Relaxed structures from a DFT study of Cl on O's site in amorphous In-Ga-Zn oxide (In:Ga:Zn = 2:3:1)

They can include metastable forms and reference structures, such as a clean host or a free molecule. Learned potentials proposed many of the starting structures, and made any amorphous part.

A periodic cell (ClGa36In24O101Zn12, charge -1), relaxed in HSE06:
174
Lattice="12.9451 0 0 0 12.9451 0 0 0 12.9451" pbc="T T T"
Ga 3.486 9.118 0.045
In 0.035 3.634 0.246
Ga 12.291 6.184 0.199
O 10.332 8.982 0.269
O 0.144 1.37 0.41
O 5.732 0.05 0.528
In 7.819 0.215 0.621
O 7.283 3.538 0.661
O 0.814 11.73 0.704
O 2.035 3.755 0.778
O 9.442 1.721 0.93
O 6.422 6.488 1.018
Zn 5.601 3.63 1.448
In 1.781 0.606 1.524
Cl 1.735 6.807 1.531
O 0.065 9.248 1.462
O 6.854 9.359 1.486
O 4.202 4.956 1.714
In 8.059 7.664 1.68
In 11.292 1.189 1.762
O 8.886 5.534 1.924
O 11.708 6.89 1.908
Ga 11.092 8.734 1.923
O 3.151 9.492 1.934
O 4.275 2.35 1.956
Ga 8.253 2.729 1.987
O 8.482 11.776 2.011
O 11.836 3.202 2.106
Ga 12.836 11.168 2.228
Ga 2.914 3.558 2.381
In 5.254 0.62 2.521
O 7.217 1.309 2.458
O 11.126 10.595 2.467
In 10.815 5.08 2.606
Zn 5.414 6.185 2.713
Ga 1.516 8.853 2.65
Ga 7.173 10.674 2.702
O 12.757 0.021 2.849
O 3.199 12.609 2.83
O 9.563 8.358 2.939
Ga 3.805 10.835 3.053
O 5.547 11.452 3.13
O 1.843 2.063 3.168
O 6.41 4.258 3.442
O 9.023 3.466 3.502
O 1.054 10.462 3.487
Zn 0.791 5.959 3.567
O 10.397 0.774 3.713
Zn 0.157 3.043 3.703
Ga 8.101 5.215 3.665
O 7.185 6.84 3.75
In 9.811 11.686 3.66
O 2.236 4.649 3.809
O 12.302 4.823 4.091
O 1.04 7.785 4.081
O 8.23 10.468 4.243
O 4.497 6.647 4.378
O 4.944 1.575 4.502
O 9.786 5.928 4.512
Ga 12.387 0.155 4.7
Ga 9.697 7.804 4.669
In 2.84 0.89 4.753
Ga 5.635 3.306 4.776
O 3.343 10.282 4.801
In 9.209 1.964 4.999
Ga 3.306 5.468 5.067
O 12.61 1.891 5.218
Ga 1.589 10.809 5.211
O 11.227 8.739 5.258
O 11.299 11.724 5.261
O 1.186 12.572 5.344
O 7.971 0.397 5.52
O 5.931 9.251 5.488
In 6.089 7.185 5.607
Ga 0.039 8.146 5.568
O 4.341 4.119 5.785
In 11.26 5.005 5.95
Ga 7.602 9.986 5.88
O 8.42 8.163 5.986
Ga 4.733 10.632 6.05
O 6.846 2.82 6.095
O 4.069 12.521 6.06
In 5.953 0.702 6.203
O 10.068 3.319 6.257
O 12.65 6.608 6.42
O 0.778 9.663 6.43
O 2.428 6.246 6.479
O 6.45 11.47 6.495
O 2.382 1.969 6.599
O 7.361 5.585 6.633
In 11.261 10.306 6.737
Ga 0.56 2.328 6.782
O 0.084 4.08 6.885
O 9.024 10.719 7.086
Ga 8.45 12.558 7.143
O 9.931 0.652 7.416
O 10.201 6.152 7.409
Ga 8.518 6.815 7.368
Zn 3.737 3.326 7.512
Ga 6.865 4.014 7.521
Ga 0.979 5.575 7.488
O 5.348 7.297 7.629
Zn 3.106 0.383 7.719
O 4.877 1.518 7.854
O 4.378 10.199 7.874
Zn 3.622 6.606 7.963
In 9.993 2.636 8.193
O 12.92 1.435 8.262
O 11.031 8.83 8.286
O 2.094 11.819 8.333
In 2.325 9.797 8.432
Zn 5.779 11.479 8.429
O 7.206 0.048 8.482
O 5.323 4.36 8.504
O 2.448 4.618 8.532
Ga 11.367 6.933 8.622
O 11.877 11.345 8.573
O 8.038 3.16 8.721
O 7.958 7.851 8.742
Zn 0.468 12.574 8.838
O 0.182 6.432 8.967
Zn 10.579 12.726 9.045
In 8.974 9.621 9.062
O 11.22 3.985 9.239
O 2.983 7.957 9.2
In 5.936 8.48 9.18
O 6.975 10.325 9.411
O 0.628 9.295 9.572
Ga 5.002 1.328 9.691
O 3.168 1.389 9.717
Ga 11.874 9.873 9.799
O 10.514 1.424 9.983
O 9.485 11.501 10.049
In 12.388 2.408 10.053
O 10.435 6.518 10.166
Ga 2.232 4.353 10.315
Ga 5.405 4.383 10.341
In 7.566 12.258 10.437
Ga 7.82 2.66 10.526
In 1.314 7.536 10.473
O 5.355 12.641 10.549
O 5.98 2.612 10.594
O 10.263 9.187 10.695
O 0.483 0.315 10.777
Ga 10.54 4.721 10.855
O 1.248 2.938 10.991
Ga 2.084 1.251 11.149
O 8.842 3.985 11.245
O 3.835 4.251 11.224
O 6.053 8.551 11.242
O 6.359 5.563 11.315
O 1.717 5.755 11.386
O 8.156 1.089 11.47
O 12.243 10.69 11.613
O 11.43 3.177 11.811
Ga 10.123 7.583 11.771
Zn 10.116 1.619 11.937
O 12.503 7.684 11.971
O 1.94 9.075 12.041
In 10.01 10.797 12.189
Ga 5.882 7.074 12.282
O 7.912 11.313 12.298
Ga 4.526 12.387 12.263
Ga 12.705 12.528 12.329
O 2.953 0.43 12.549
O 10.508 5.771 12.514
O 8.367 7.327 12.478
Ga 0.217 9.347 12.559
Zn 6.498 9.953 12.57
O 4.555 10.565 12.581
O 4.082 7.372 12.715
In 8.135 5.252 12.773
O 10.894 12.722 12.776
In 3.173 5.414 12.898
